Relaxed point defects in CoAl2O4 (Fd-3m)

Each is one defect in a periodic cell, named by the atoms that it adds and removes. Nearby atoms may have rearranged, and its site needn't be the most stable one. Unless it was free, the lattice is the bulk crystal's, which may come from another functional.

One O vacancy (Al32Co16O63), relaxed in r2SCAN+rVV10+U:
111
Lattice="-8.0911 0 -8.0911 8.0911 8.0911 0 0 -8.0911 -8.0911" pbc="T T T"
Co -3.044 -3.043 -15.172
Co -6.894 -6.893 -14.985
Al 0.006 -2.005 -14.168
O -4.211 -4.209 -14.075
O -1.904 -1.903 -14.055
O -0.091 -0.09 -14.049
O -4.211 -5.983 -12.302
O -5.984 -4.209 -12.302
O -0.129 -1.912 -12.261
O -1.914 -0.128 -12.261
Al -4.068 -4.067 -12.16
Al -2.036 -2.035 -12.154
Al -0.012 -0.011 -12.141
Al 1.992 1.993 -12.143
O -2.166 -3.949 -12.041
O -3.95 -2.164 -12.041
O 1.892 0.1 -12.009
O 0.099 1.894 -12.009
Co -3.044 -7.08 -11.135
Co -7.081 -3.042 -11.135
Co 1.007 -3.036 -11.129
Co -3.037 1.008 -11.129
O -3.95 -3.949 -10.257
O -2.159 -2.158 -10.25
O 0.11 0.111 -10.23
O 1.899 1.9 -10.238
Al 0.006 -6.075 -10.098
Al -2.036 -4.061 -10.127
Al -4.062 -2.035 -10.127
Al 2.016 -0.005 -10.11
Al -0.006 2.017 -10.11
O -1.904 -5.963 -9.995
O -0.129 -4.169 -10.005
O -5.964 -1.903 -9.995
O 2.138 -1.906 -9.998
O -4.17 -0.128 -10.005
O 3.924 -0.116 -9.998
O -1.907 2.139 -9.998
O -0.117 3.926 -9.998
Co -1.027 -1.026 -9.118
Co 3.026 3.027 -9.096
O -0.091 -5.957 -8.182
O -1.914 -4.169 -8.221
O -4.17 -1.912 -8.221
O 3.924 -1.905 -8.209
O -5.958 -0.09 -8.182
O 2.139 -0.117 -8.209
O -0.118 2.141 -8.209
O -1.907 3.926 -8.209
Al -2.006 -6.075 -8.085
Al -0.012 -4.049 -8.104
Al -6.077 -2.005 -8.085
Al 2.016 -2.017 -8.098
Al -4.05 -0.011 -8.104
Al 4.048 0.002 -8.091
Al -2.018 2.017 -8.098
Al 0.001 4.049 -8.091
O 1.893 -3.916 -7.993
O 0.11 -2.138 -7.982
O -2.139 0.111 -7.982
O 5.949 0.118 -7.974
O -3.917 1.894 -7.993
O 4.165 1.905 -7.974
O 1.903 4.167 -7.974
O 0.117 5.95 -7.974
Co -3.037 -3.036 -7.085
Co 1.012 1.013 -7.079
O 0.099 -3.916 -6.199
O 1.899 -2.145 -6.192
O -3.917 0.1 -6.199
O 4.165 0.119 -6.188
O -2.146 1.9 -6.192
O 5.948 1.908 -6.185
O 0.117 4.167 -6.188
O 1.906 5.949 -6.185
Al 1.992 -4.05 -6.1
Al -0.006 -2.017 -6.075
Al -2.018 -0.005 -6.075
Al 6.085 0.008 -6.077
Al -4.052 1.993 -6.1
Al 4.046 2.023 -6.07
Al 2.021 4.047 -6.07
O -1.907 -1.906 -5.953
O -0.118 -0.117 -5.952
O 2.14 2.141 -5.951
O 3.927 3.928 -5.951
Co 3.026 -1.003 -5.066
Co -1.005 3.027 -5.066
Co 7.083 3.031 -5.062
Co 3.029 7.085 -5.062
O -0.117 -1.905 -4.167
O -1.907 -0.116 -4.167
O 3.927 2.141 -4.164
O 2.14 3.928 -4.164
Al -2.024 -2.023 -4.046
Al 0.001 0.002 -4.043
Al 2.021 2.023 -4.045
Al 4.045 4.046 -4.047
O 1.903 0.119 -3.926
O 0.117 1.905 -3.926
O 5.951 4.163 -3.93
O 4.162 5.953 -3.93
O 0.117 0.118 -2.143
O 1.906 1.908 -2.143
O 4.162 4.163 -2.14
O 5.951 5.952 -2.141
Al 2.014 0.008 -2.006
Al 6.067 4.046 -2.024
Al 4.045 6.068 -2.024
Co 3.029 3.031 -1.008
Co 7.084 7.086 -1.007
